Relaxed point defects in BaS (P63/mmc)

Each is one defect in a periodic cell, named by the atoms that it adds and removes. Nearby atoms may have rearranged, and its site needn't be the most stable one. Unless it was free, the lattice is the bulk crystal's, which may come from another functional.

One S vacancy (Ba48S47, charge +2), loosely relaxed in r2SCAN:
95
Lattice="9.0361 0 0 4.518 7.8255 0 0 0 44.9412" pbc="T T T"
Ba 2.256 3.907 0.071
Ba 6.771 3.907 0.071
Ba 4.513 7.817 0.07
Ba 9.032 7.819 0.079
S 4.522 2.613 1.849
S 9.04 2.611 1.842
S 6.778 6.521 1.849
S 11.301 6.521 1.849
Ba 2.255 1.3 3.774
Ba 6.775 1.301 3.774
Ba 4.516 5.213 3.776
Ba 9.033 5.212 3.774
S 0.002 0.002 5.585
S 4.521 0.002 5.584
S 2.261 3.914 5.584
S 6.78 3.913 5.584
Ba 4.517 2.609 7.476
Ba 9.036 2.607 7.475
Ba 6.775 6.518 7.475
Ba 11.296 6.518 7.476
S 2.263 1.305 9.319
S 6.779 1.305 9.318
S 4.521 5.219 9.321
S 9.038 5.22 9.319
Ba 0.008 0.007 11.22
Ba 4.526 0.006 11.222
Ba 2.266 3.918 11.22
Ba 6.786 3.918 11.22
S 2.262 1.307 13.156
S 6.782 1.307 13.155
S 4.522 5.219 13.156
S 9.04 5.218 13.156
Ba 4.516 2.601 14.968
Ba 9.032 2.604 14.971
Ba 6.775 6.518 14.969
Ba 11.29 6.519 14.969
S 4.52 0.001 16.896
S 2.264 3.914 16.894
S 6.777 3.914 16.895
S 4.52 7.824 16.895
Ba 2.253 1.296 18.669
Ba 6.771 1.296 18.67
Ba 4.512 5.21 18.675
Ba 9.03 5.21 18.669
S 4.52 2.608 20.639
S 9.038 2.608 20.624
S 6.783 6.522 20.637
S 11.296 6.52 20.639
Ba 9.028 0 22.37
Ba 6.779 3.896 22.37
Ba 11.274 3.895 22.371
Ba 9.029 7.815 22.386
S 4.519 5.213 24.346
S 2.264 1.298 24.389
S 6.784 1.304 24.384
S 9.036 5.221 24.392
Ba 4.51 2.623 26.071
Ba 9.029 2.598 26.127
Ba 6.738 6.492 26.076
Ba 11.311 6.494 26.071
S 9.032 7.815 28.041
S 9.039 0.045 28.176
S 6.817 3.891 28.17
S 11.281 3.901 28.156
Ba 2.363 1.241 29.794
Ba 6.655 1.232 29.787
Ba 9.036 5.321 29.795
Ba 4.526 5.216 29.916
S 4.521 2.589 31.795
S 6.81 6.535 31.793
S 11.28 6.529 31.795
Ba 4.525 0.002 33.76
Ba 2.427 4.006 33.847
Ba 6.623 4.011 33.842
Ba 4.53 7.637 33.841
S 9.047 2.613 35.119
S 4.535 2.65 35.657
S 6.776 6.519 35.654
S 11.337 6.516 35.655
Ba 2.256 1.305 37.567
Ba 6.78 1.302 37.575
Ba 9.039 5.206 37.566
Ba 4.519 5.214 37.668
S 4.528 0.005 39.264
S 9.049 0.041 39.317
S 6.82 3.903 39.318
S 11.274 3.901 39.32
Ba 4.514 2.598 41.311
Ba 9.031 2.601 41.321
Ba 6.777 6.516 41.314
Ba 11.287 6.516 41.312
S 4.525 5.22 43.036
S 2.274 1.302 43.055
S 6.774 1.302 43.056
S 9.042 5.229 43.054

One S vacancy (Ba48S47, charge +1, atomic moments summing to 0.2 μB), relaxed in r2SCAN:
95
Lattice="9.0361 0 0 4.518 7.8255 0 0 0 44.9412" pbc="T T T"
Ba 2.26 3.911 0.045
Ba 6.774 3.91 0.044
Ba 4.517 7.821 0.044
Ba 9.035 7.822 0.05
S 4.521 2.611 1.864
S 9.039 2.609 1.858
S 6.778 6.521 1.863
S 11.3 6.521 1.864
Ba 2.257 1.302 3.756
Ba 6.777 1.302 3.756
Ba 4.517 5.215 3.757
Ba 9.035 5.214 3.756
S 0.002 0 5.59
S 4.519 0 5.589
S 2.26 3.912 5.59
S 6.779 3.913 5.59
Ba 4.517 2.607 7.466
Ba 9.036 2.607 7.466
Ba 6.777 6.519 7.466
Ba 11.295 6.519 7.466
S 2.261 1.304 9.319
S 6.779 1.304 9.319
S 4.52 5.217 9.319
S 9.038 5.217 9.319
Ba 0.008 0.005 11.227
Ba 4.526 0.005 11.227
Ba 2.267 3.918 11.226
Ba 6.786 3.918 11.227
S 2.262 1.305 13.153
S 6.78 1.305 13.153
S 4.521 5.218 13.153
S 9.039 5.218 13.153
Ba 4.516 2.605 14.988
Ba 9.034 2.605 14.989
Ba 6.775 6.517 14.988
Ba 11.293 6.518 14.988
S 2.261 3.912 16.884
S 6.777 3.912 16.885
S 4.519 7.824 16.885
S 9.037 7.824 16.883
Ba 2.256 1.298 18.699
Ba 6.772 1.298 18.699
Ba 4.515 5.212 18.703
Ba 9.033 5.212 18.699
S 4.519 2.607 20.616
S 9.037 2.606 20.613
S 6.779 6.52 20.615
S 11.296 6.519 20.616
Ba 6.774 3.903 22.414
Ba 11.287 3.903 22.414
Ba 9.032 7.818 22.418
Ba 13.549 7.82 22.415
S 4.518 5.214 24.346
S 2.264 1.298 24.352
S 6.776 1.3 24.351
S 9.036 5.22 24.353
Ba 4.51 2.61 26.134
Ba 9.032 2.6 26.146
Ba 6.758 6.504 26.132
Ba 11.298 6.503 26.134
S 9.038 0.016 28.099
S 6.795 3.9 28.097
S 11.281 3.9 28.093
S 9.036 7.821 28.075
Ba 6.712 1.259 29.835
Ba 2.305 1.26 29.852
Ba 4.513 5.207 29.911
Ba 9.027 5.266 29.858
S 4.52 2.595 31.789
S 6.788 6.523 31.785
S 11.288 6.523 31.788
Ba 9.04 7.823 33.726
Ba 2.349 3.961 33.798
Ba 6.702 3.957 33.785
Ba 4.522 7.735 33.78
S 9.053 2.619 35.431
S 4.536 2.636 35.634
S 6.776 6.522 35.631
S 11.329 6.524 35.633
Ba 2.261 1.304 37.529
Ba 6.786 1.306 37.535
Ba 9.04 5.216 37.527
Ba 4.525 5.219 37.578
S 4.53 0.007 39.308
S 9.048 0.023 39.338
S 6.804 3.911 39.338
S 11.289 3.909 39.335
Ba 4.518 2.604 41.265
Ba 9.037 2.606 41.276
Ba 6.781 6.52 41.268
Ba 11.293 6.519 41.265
S 2.27 1.304 43.074
S 6.777 1.303 43.072
S 4.524 5.22 43.061
S 9.042 5.225 43.074

One Ba vacancy (Ba47S48, charge -2), relaxed in r2SCAN:
95
Lattice="9.0361 0 0 4.518 7.8255 0 0 0 44.9412" pbc="T T T"
Ba 6.767 3.908 0.05
Ba 13.55 7.821 0.036
Ba 2.257 3.908 0.052
Ba 9.03 7.824 0.051
S 4.522 2.613 1.809
S 9.039 2.603 1.783
S 6.771 6.533 1.784
S 11.31 6.535 1.783
Ba 2.237 1.293 3.804
Ba 6.775 1.296 3.807
Ba 4.508 5.219 3.807
Ba 9.028 5.213 3.782
S 6.809 3.936 5.493
S 11.266 3.937 5.492
S 9.037 7.796 5.493
S 9.036 0.003 5.559
Ba 4.507 2.605 7.424
Ba 9.019 2.557 7.62
Ba 6.724 6.533 7.619
Ba 11.307 6.528 7.605
S 2.372 1.373 9.211
S 6.656 1.373 9.213
S 4.513 5.084 9.214
S 9.031 5.219 9.311
Ba 4.518 0.056 11.228
Ba 2.307 3.89 11.225
Ba 6.719 3.884 11.227
S 9.033 5.216 13.145
S 2.372 1.374 13.244
S 6.658 1.373 13.24
S 4.514 5.082 13.243
Ba 9.02 2.553 14.835
Ba 6.727 6.533 14.837
Ba 11.309 6.531 14.849
Ba 4.51 2.6 15.031
S 0.001 0.001 16.898
S 6.81 3.935 16.964
S 11.267 3.935 16.964
S 9.038 7.793 16.967
Ba 2.237 1.29 18.652
Ba 6.776 1.294 18.651
Ba 4.51 5.217 18.65
Ba 9.028 5.211 18.676
S 4.521 2.612 20.652
S 9.041 2.601 20.676
S 6.77 6.532 20.677
S 11.312 6.532 20.677
Ba 6.769 3.905 22.411
Ba 11.29 3.907 22.412
Ba 9.031 7.821 22.41
Ba 13.549 7.822 22.427
S 2.268 1.311 24.387
S 6.777 1.311 24.387
S 4.523 5.217 24.386
S 9.04 5.221 24.38
Ba 4.515 2.606 26.166
Ba 9.033 2.606 26.162
Ba 6.774 6.519 26.162
Ba 11.292 6.518 26.162
S 0.004 0.004 28.091
S 4.522 0.002 28.094
S 2.262 3.918 28.094
S 6.783 3.918 28.094
Ba 2.258 1.304 29.908
Ba 6.779 1.304 29.907
Ba 4.518 5.218 29.907
Ba 9.036 5.217 29.91
S 4.52 2.61 31.796
S 9.038 2.61 31.798
S 6.779 6.523 31.797
S 11.298 6.524 31.798
Ba 6.773 3.909 33.704
Ba 11.292 3.909 33.704
Ba 9.032 7.822 33.704
Ba 13.551 7.822 33.704
S 4.521 2.611 35.611
S 9.038 2.61 35.611
S 6.779 6.523 35.61
S 11.298 6.524 35.61
Ba 2.259 1.304 37.499
Ba 6.778 1.304 37.5
Ba 4.519 5.218 37.499
Ba 9.036 5.218 37.497
S 0.004 0.004 39.315
S 4.522 0.002 39.313
S 2.262 3.918 39.313
S 6.783 3.918 39.312
Ba 4.516 2.606 41.241
Ba 9.033 2.606 41.244
Ba 6.775 6.519 41.245
Ba 11.291 6.519 41.244
S 2.267 1.312 43.018
S 6.779 1.311 43.019
S 4.522 5.218 43.017
S 9.041 5.221 43.025

One Ba vacancy (Ba47S48, charge -1, atomic moments summing to 0.6 μB), relaxed in r2SCAN:
95
Lattice="9.0361 0 0 4.518 7.8255 0 0 0 44.9412" pbc="T T T"
Ba 6.77 3.909 0.031
Ba 11.292 3.911 0.031
Ba 9.032 7.824 0.032
Ba 13.55 7.823 0.017
S 4.519 2.612 1.85
S 9.037 2.602 1.827
S 6.769 6.53 1.827
S 11.305 6.53 1.827
Ba 2.239 1.293 3.77
Ba 6.779 1.294 3.773
Ba 4.51 5.224 3.773
Ba 9.03 5.215 3.754
S 6.803 3.931 5.542
S 11.266 3.933 5.542
S 9.036 7.795 5.542
S 9.035 0.003 5.588
Ba 4.509 2.604 7.402
Ba 9.023 2.571 7.57
Ba 6.738 6.529 7.568
Ba 11.308 6.529 7.563
S 6.657 1.374 9.248
S 4.516 5.082 9.249
S 2.369 1.371 9.251
S 9.033 5.219 9.306
Ba 4.522 0.03 11.229
Ba 2.285 3.905 11.229
Ba 6.743 3.896 11.229
S 2.369 1.37 13.207
S 6.657 1.372 13.209
S 4.516 5.082 13.209
S 9.033 5.218 13.153
Ba 9.023 2.57 14.888
Ba 6.738 6.528 14.891
Ba 11.308 6.527 14.895
Ba 4.509 2.604 15.056
S 9.035 0.002 16.871
S 6.805 3.93 16.917
S 11.266 3.931 16.917
S 9.036 7.794 16.917
Ba 2.24 1.293 18.69
Ba 6.779 1.293 18.688
Ba 4.51 5.222 18.686
Ba 9.031 5.214 18.706
S 4.52 2.611 20.611
S 9.037 2.601 20.633
S 6.769 6.528 20.633
S 11.306 6.529 20.633
Ba 2.256 3.909 22.43
Ba 6.771 3.908 22.431
Ba 9.032 7.824 22.429
Ba 13.549 7.822 22.443
S 2.264 1.308 24.347
S 6.776 1.308 24.349
S 4.52 5.216 24.349
S 9.038 5.219 24.347
Ba 4.515 2.606 26.177
Ba 9.035 2.603 26.175
Ba 6.773 6.522 26.175
Ba 11.295 6.521 26.175
S 0.002 0.002 28.069
S 4.521 0 28.068
S 6.782 3.917 28.067
S 11.296 3.917 28.067
Ba 2.26 1.306 29.913
Ba 6.778 1.306 29.914
Ba 4.519 5.217 29.915
Ba 9.037 5.217 29.917
S 4.52 2.61 31.786
S 9.038 2.61 31.789
S 6.779 6.524 31.789
S 11.297 6.523 31.789
Ba 2.257 3.908 33.702
Ba 6.771 3.908 33.703
Ba 9.032 7.825 33.703
Ba 13.55 7.822 33.702
S 4.519 2.611 35.619
S 9.038 2.61 35.617
S 6.778 6.524 35.616
S 11.298 6.523 35.616
Ba 2.26 1.305 37.492
Ba 6.778 1.306 37.491
Ba 4.52 5.218 37.491
Ba 9.037 5.219 37.488
S 0.002 0.003 39.335
S 4.522 0.001 39.337
S 6.782 3.917 39.337
S 11.296 3.918 39.336
Ba 4.515 2.608 41.226
Ba 9.035 2.604 41.229
Ba 6.773 6.523 41.229
Ba 11.295 6.521 41.229
S 2.264 1.31 43.056
S 6.776 1.309 43.055
S 4.52 5.217 43.054
S 9.037 5.22 43.056

One interstitial S atom (Ba48S49, charge -2), loosely relaxed in r2SCAN:
97
Lattice="9.0361 0 0 4.518 7.8255 0 0 0 44.9412" pbc="T T T"
Ba 0.001 0.003 0.028
Ba 6.783 3.919 0.009
Ba 11.293 3.919 0.009
Ba 9.038 7.824 0.009
S 4.529 2.621 1.739
S 9.047 2.629 1.756
S 6.795 6.529 1.756
S 11.299 6.529 1.755
Ba 2.279 1.316 3.756
Ba 6.748 1.312 3.757
Ba 4.51 5.188 3.757
Ba 9.031 5.214 3.774
S 0.005 0.006 5.394
S 4.521 0.034 5.488
S 2.284 3.906 5.485
S 6.761 3.906 5.484
Ba 9.021 2.582 7.395
Ba 6.747 6.518 7.399
Ba 11.307 6.525 7.41
Ba 4.495 2.587 7.888
S 9.039 5.22 9.124
S 2.051 1.186 9.184
S 6.962 1.201 9.167
S 4.52 5.422 9.163
S 4.518 2.607 11.21
Ba 11.124 3.946 11.227
Ba 6.92 3.99 11.226
Ba 8.992 7.658 11.227
Ba 13.527 7.803 11.229
S 2.055 1.185 13.268
S 6.949 1.198 13.287
S 9.034 5.215 13.335
S 4.515 5.41 13.289
Ba 4.486 2.581 14.561
Ba 11.306 6.52 15.041
Ba 9.016 2.57 15.055
Ba 6.737 6.515 15.051
S 4.513 0.018 16.964
S 2.275 3.896 16.964
S 6.756 3.899 16.966
S 4.515 7.821 17.059
Ba 2.272 1.306 18.695
Ba 6.737 1.303 18.694
Ba 4.502 5.174 18.694
Ba 9.021 5.201 18.679
S 4.52 2.608 20.708
S 9.036 2.615 20.691
S 6.786 6.515 20.69
S 11.287 6.515 20.691
Ba 6.771 3.905 22.437
Ba 11.285 3.903 22.437
Ba 9.026 7.814 22.437
Ba 13.546 7.815 22.419
S 2.261 1.304 24.398
S 6.783 1.304 24.397
S 4.521 5.22 24.398
S 9.04 5.219 24.401
Ba 4.516 2.604 26.168
Ba 9.034 2.603 26.171
Ba 6.773 6.518 26.171
Ba 11.295 6.518 26.171
S 0.007 0.005 28.098
S 4.526 0.005 28.095
S 2.267 3.918 28.095
S 6.784 3.918 28.094
Ba 2.266 1.309 29.904
Ba 6.78 1.31 29.905
Ba 4.524 5.218 29.905
Ba 9.04 5.22 29.903
S 4.526 2.615 31.789
S 9.045 2.615 31.787
S 6.786 6.529 31.787
S 11.304 6.528 31.787
Ba 0.005 0.004 33.689
Ba 4.522 0.004 33.689
Ba 2.263 3.916 33.688
Ba 6.781 3.917 33.688
S 4.53 2.621 35.592
S 9.048 2.621 35.592
S 6.789 6.533 35.592
S 11.307 6.533 35.59
Ba 2.271 1.316 37.476
Ba 6.788 1.314 37.475
Ba 4.528 5.229 37.475
Ba 9.048 5.229 37.476
S 0.015 0.015 39.284
S 4.533 0.015 39.287
S 2.274 3.928 39.286
S 6.791 3.928 39.286
Ba 4.524 2.617 41.215
Ba 9.043 2.613 41.212
Ba 6.781 6.532 41.212
Ba 11.305 6.531 41.212
S 2.271 1.318 42.989
S 6.792 1.318 42.988
S 4.531 5.233 42.988
S 9.049 5.231 42.981

One interstitial S atom (Ba48S49, charge -1, atomic moments summing to 0.6 μB), loosely relaxed in r2SCAN:
97
Lattice="9.0361 0 0 4.518 7.8255 0 0 0 44.9412" pbc="T T T"
Ba 0.002 0.003 0.004
S 4.525 2.617 1.774
S 9.041 2.623 1.8
S 6.789 6.523 1.799
S 11.294 6.524 1.798
Ba 2.276 1.314 3.723
Ba 6.755 1.312 3.724
Ba 4.514 5.195 3.724
Ba 9.03 5.214 3.746
S 0.004 0.005 5.445
S 4.52 0.036 5.524
S 2.286 3.902 5.525
S 6.758 3.904 5.527
Ba 9.028 2.578 7.397
Ba 6.748 6.53 7.396
Ba 11.309 6.53 7.397
Ba 4.507 2.603 7.647
S 9.045 5.227 9.125
S 2.147 1.242 9.226
S 6.895 1.238 9.212
S 4.518 5.364 9.205
S 4.541 2.629 11.222
Ba 6.975 4.025 11.213
Ba 11.111 3.987 11.229
Ba 9.014 7.636 11.238
Ba 13.543 7.818 11.222
S 2.118 1.218 13.243
S 6.882 1.224 13.232
S 4.505 5.33 13.224
S 9.036 5.216 13.327
Ba 4.491 2.58 14.803
Ba 9.01 2.57 15.053
Ba 6.733 6.508 15.052
Ba 11.301 6.515 15.051
S 4.51 0.019 16.92
S 2.276 3.89 16.922
S 6.744 3.891 16.929
S 13.548 7.818 17.001
Ba 2.267 1.302 18.723
Ba 6.745 1.299 18.726
Ba 4.503 5.185 18.727
Ba 9.022 5.203 18.702
S 9.034 2.613 20.647
S 6.782 6.515 20.647
S 11.285 6.514 20.647
S 4.516 2.605 20.674
Ba 13.545 7.817 22.44
Ba 6.777 3.91 22.455
Ba 11.283 3.911 22.455
Ba 9.032 7.811 22.455
S 2.258 1.303 24.362
S 6.781 1.305 24.364
S 4.521 5.218 24.365
S 9.037 5.217 24.374
Ba 4.517 2.606 26.18
Ba 9.035 2.605 26.183
Ba 6.775 6.52 26.183
Ba 11.296 6.52 26.182
S 0.005 0.004 28.075
S 4.523 0.005 28.073
S 2.266 3.916 28.074
S 6.78 3.915 28.076
Ba 2.263 1.307 29.91
Ba 6.782 1.305 29.91
Ba 4.521 5.222 29.911
Ba 9.042 5.221 29.907
S 4.524 2.614 31.782
S 9.041 2.615 31.781
S 6.784 6.524 31.782
S 11.299 6.525 31.783
Ba 0.001 0.002 33.69
Ba 4.52 0.002 33.691
Ba 2.261 3.915 33.691
Ba 6.778 3.914 33.693
S 4.525 2.616 35.598
S 9.046 2.617 35.599
S 6.786 6.531 35.6
S 11.303 6.53 35.601
Ba 2.268 1.314 37.474
Ba 6.785 1.316 37.473
Ba 4.528 5.223 37.472
Ba 9.043 5.224 37.476
S 0.01 0.01 39.306
S 4.529 0.012 39.307
S 2.271 3.924 39.308
S 6.786 3.923 39.31
Ba 4.523 2.614 41.205
Ba 9.042 2.614 41.202
Ba 6.782 6.528 41.202
Ba 11.301 6.528 41.202
S 2.265 1.312 43.02
S 6.787 1.312 43.021
S 4.526 5.228 43.021
S 9.045 5.227 43.015
Ba 6.784 3.917 44.932
Ba 11.291 3.915 44.932
Ba 9.035 7.824 44.932

One interstitial Ba atom (Ba49S48, charge +2), relaxed in r2SCAN:
97
Lattice="9.0361 0 0 4.518 7.8255 0 0 0 44.9412" pbc="T T T"
S 4.511 2.609 1.811
S 9.03 2.588 1.771
S 6.75 6.536 1.77
S 11.313 6.537 1.768
Ba 9.043 5.233 3.376
Ba 2.263 1.316 3.486
Ba 6.788 1.315 3.49
Ba 4.525 5.237 3.49
S 4.515 0.001 5.42
S 6.771 3.917 5.429
S 11.288 3.923 5.421
S 13.535 7.815 5.705
Ba 9.045 2.902 7.148
Ba 7.033 6.395 7.157
Ba 11.033 6.383 7.177
Ba 4.529 2.631 7.317
Ba 9.034 0.007 8.71
S 2.414 1.393 9.31
S 6.614 1.386 9.328
S 4.509 5.049 9.342
S 9.02 5.206 9.263
Ba 6.757 3.898 11.354
Ba 11.28 3.912 11.361
Ba 9.03 7.803 11.361
Ba 4.517 7.816 12.024
S 9.005 5.188 13.162
S 2.314 1.324 13.272
S 6.692 1.303 13.272
S 4.485 5.132 13.276
Ba 4.522 2.608 15.268
Ba 9.036 2.657 15.254
Ba 6.826 6.49 15.256
Ba 11.232 6.482 15.258
S 13.537 7.807 16.886
S 6.784 3.909 16.983
S 11.271 3.902 16.987
S 9.022 7.802 16.991
Ba 2.255 1.301 18.931
Ba 6.787 1.304 18.93
Ba 4.523 5.223 18.928
Ba 9.04 5.218 18.969
S 4.512 2.601 20.66
S 9.032 2.594 20.681
S 6.764 6.519 20.68
S 11.302 6.521 20.678
Ba 0.005 0.003 22.618
Ba 4.525 0.005 22.61
Ba 2.267 3.916 22.611
Ba 6.778 3.914 22.611
S 2.261 1.303 24.384
S 6.773 1.302 24.385
S 4.517 5.213 24.385
S 9.034 5.214 24.377
Ba 4.523 2.612 26.282
Ba 9.039 2.613 26.279
Ba 6.783 6.522 26.279
Ba 11.297 6.523 26.28
S 0.001 0 28.083
S 4.518 0 28.087
S 2.26 3.912 28.087
S 6.778 3.913 28.089
Ba 2.26 1.306 29.947
Ba 6.781 1.304 29.946
Ba 4.52 5.222 29.945
Ba 9.04 5.22 29.947
S 4.52 2.611 31.786
S 9.037 2.611 31.787
S 6.779 6.522 31.787
S 11.297 6.523 31.788
Ba 6.773 3.909 33.661
Ba 11.289 3.909 33.661
Ba 9.031 7.822 33.66
Ba 13.549 7.823 33.659
S 4.515 2.608 35.596
S 9.034 2.606 35.597
S 6.773 6.522 35.596
S 11.294 6.522 35.597
Ba 2.264 1.311 37.379
Ba 6.78 1.312 37.38
Ba 4.523 5.221 37.379
Ba 9.04 5.223 37.377
S 9.033 0 39.301
S 6.777 3.915 39.298
S 11.289 3.915 39.298
S 9.033 7.823 39.298
Ba 4.524 2.617 41.043
Ba 9.041 2.618 41.05
Ba 6.783 6.529 41.05
Ba 11.299 6.53 41.05
S 2.26 1.309 43.003
S 6.768 1.308 43.004
S 4.513 5.214 43.003
S 9.031 5.217 43.025
Ba 0.008 0.013 44.717
Ba 4.524 0.023 44.724
Ba 2.275 3.919 44.724
Ba 6.772 3.919 44.724

One interstitial Ba atom (Ba49S48, charge +1, atomic moments summing to 0.3 μB), relaxed in r2SCAN:
97
Lattice="9.0361 0 0 4.518 7.8255 0 0 0 44.9412" pbc="T T T"
S 9.037 2.598 1.74
S 6.76 6.537 1.745
S 4.527 2.624 1.802
S 11.327 6.545 1.764
Ba 9.046 5.23 3.426
Ba 2.256 1.31 3.542
Ba 6.805 1.316 3.557
Ba 4.534 5.248 3.559
S 4.533 0.003 5.391
S 6.802 3.938 5.434
S 11.297 3.936 5.404
S 0.031 0.042 5.632
Ba 9.068 2.902 7.185
Ba 7.048 6.418 7.19
Ba 11.037 6.384 7.224
Ba 4.543 2.641 7.332
Ba 0.007 0.013 8.651
S 6.578 1.331 9.347
S 2.441 1.389 9.279
S 9.007 5.195 9.304
S 4.453 5.047 9.378
Ba 6.758 3.892 11.292
Ba 11.256 3.891 11.308
Ba 9.01 7.793 11.313
Ba 13.529 7.802 11.937
S 9.007 5.194 13.198
S 2.288 1.31 13.269
S 6.705 1.3 13.294
S 4.488 5.148 13.307
Ba 4.51 2.6 15.212
Ba 9.027 2.641 15.2
Ba 6.807 6.49 15.202
Ba 11.233 6.482 15.208
S 13.539 7.812 16.927
S 6.778 3.906 16.988
S 11.27 3.898 16.995
S 9.018 7.805 16.999
Ba 2.247 1.296 18.892
Ba 6.78 1.295 18.889
Ba 4.513 5.22 18.887
Ba 9.035 5.214 18.923
S 4.513 2.602 20.669
S 9.027 2.598 20.69
S 6.764 6.514 20.688
S 11.296 6.517 20.689
Ba 0.001 0 22.587
Ba 4.517 0.005 22.579
Ba 2.264 3.908 22.58
Ba 6.771 3.908 22.582
S 2.258 1.301 24.386
S 6.773 1.301 24.387
S 4.515 5.213 24.388
S 9.033 5.213 24.379
Ba 4.518 2.608 26.264
Ba 9.039 2.608 26.261
Ba 6.779 6.523 26.261
Ba 11.295 6.521 26.261
S -0.001 -0.001 28.086
S 6.779 3.913 28.081
S 11.294 3.914 28.085
S 9.037 7.823 28.085
Ba 2.264 1.308 29.942
Ba 6.777 1.31 29.942
Ba 4.522 5.215 29.942
Ba 9.037 5.218 29.944
S 4.519 2.609 31.785
S 9.038 2.608 31.783
S 6.777 6.524 31.782
S 11.298 6.524 31.782
Ba 6.772 3.911 33.673
Ba 11.292 3.909 33.674
Ba 9.031 7.824 33.674
Ba 13.551 7.823 33.676
S 4.519 2.611 35.598
S 9.035 2.611 35.592
S 6.777 6.522 35.593
S 11.295 6.523 35.592
Ba 2.259 1.308 37.406
Ba 6.785 1.307 37.407
Ba 4.521 5.227 37.408
Ba 9.041 5.223 37.404
S 4.517 0.002 39.289
S 9.037 0.004 39.3
S 6.78 3.918 39.292
S 11.293 3.917 39.29
Ba 4.52 2.615 41.083
Ba 9.043 2.618 41.094
Ba 6.784 6.53 41.093
Ba 11.296 6.527 41.09
S 2.269 1.314 42.998
S 6.77 1.311 42.99
S 4.517 5.216 42.988
S 9.038 5.224 43.013
Ba 0.005 0.01 44.765
Ba 4.529 0.021 44.786
Ba 2.277 3.922 44.784
Ba 6.773 3.917 44.774

S in place of one Ba atom (Ba47S49, charge +2), loosely relaxed in r2SCAN:
96
Lattice="9.0361 0 0 4.518 7.8255 0 0 0 44.9412" pbc="T T T"
S 4.521 2.614 1.879
S 9.05 2.605 1.863
S 6.783 6.52 1.868
S 11.311 6.519 1.871
Ba 2.266 1.294 3.715
Ba 6.798 1.309 3.718
Ba 4.541 5.231 3.716
Ba 9.051 5.22 3.709
S 9.02 0.027 5.631
S 2.267 3.913 5.612
S 6.821 3.91 5.617
S 9.075 7.808 5.595
Ba 4.514 2.623 7.369
Ba 9.112 2.629 7.478
Ba 11.326 6.479 7.47
Ba 6.755 6.567 7.486
S 2.382 1.414 9.247
S 4.535 5.104 9.213
S 9.027 5.253 9.292
S 6.741 1.366 9.552
S 7.565 0.392 11.231
Ba 11.327 3.984 11.234
Ba 6.742 4.185 11.233
Ba 8.848 7.8 11.233
S 6.76 1.365 12.91
S 2.389 1.415 13.221
S 9.031 5.256 13.172
S 4.538 5.102 13.25
Ba 9.117 2.631 14.988
Ba 11.332 6.477 14.996
Ba 6.758 6.564 14.979
Ba 4.521 2.624 15.097
S 9.025 0.027 16.832
S 6.826 3.909 16.848
S 2.275 3.912 16.852
S 9.079 7.808 16.866
Ba 2.272 1.293 18.748
Ba 6.802 1.307 18.745
Ba 4.546 5.231 18.748
Ba 9.057 5.219 18.753
S 4.526 2.613 20.583
S 9.055 2.604 20.599
S 6.789 6.519 20.593
S 11.316 6.518 20.591
Ba 4.531 0 22.468
Ba 2.272 3.91 22.47
Ba 6.786 3.907 22.468
Ba 4.529 7.823 22.479
S 2.267 1.299 24.335
S 6.783 1.299 24.338
S 4.525 5.212 24.338
S 9.043 5.214 24.336
Ba 4.519 2.601 26.198
Ba 9.037 2.601 26.197
Ba 6.78 6.513 26.198
Ba 11.296 6.513 26.197
S 2.257 3.903 28.075
S 6.774 3.903 28.075
S 4.516 7.817 28.076
S 9.033 7.817 28.075
Ba 2.253 1.293 29.924
Ba 6.771 1.292 29.925
Ba 4.511 5.206 29.924
Ba 9.03 5.206 29.923
S 4.506 2.594 31.801
S 9.023 2.595 31.8
S 6.765 6.506 31.801
S 11.282 6.506 31.801
Ba 6.76 3.894 33.701
Ba 11.279 3.895 33.701
Ba 9.02 7.808 33.701
Ba 13.538 7.807 33.701
S 4.504 2.595 35.602
S 9.022 2.595 35.601
S 6.764 6.507 35.602
S 11.281 6.507 35.602
Ba 2.249 1.294 37.477
Ba 6.769 1.293 37.477
Ba 4.509 5.207 37.478
Ba 9.027 5.206 37.479
S 2.254 3.904 39.327
S 6.77 3.904 39.328
S 9.03 7.819 39.327
S 13.549 7.819 39.327
Ba 4.515 2.603 41.205
Ba 9.032 2.604 41.206
Ba 6.775 6.514 41.204
Ba 11.291 6.515 41.205
S 2.262 1.301 43.067
S 6.778 1.301 43.064
S 4.521 5.215 43.065
S 9.038 5.216 43.067
Ba 0.006 0 44.923
Ba 4.525 0.003 44.935
Ba 2.267 3.91 44.932
Ba 6.781 3.907 44.934
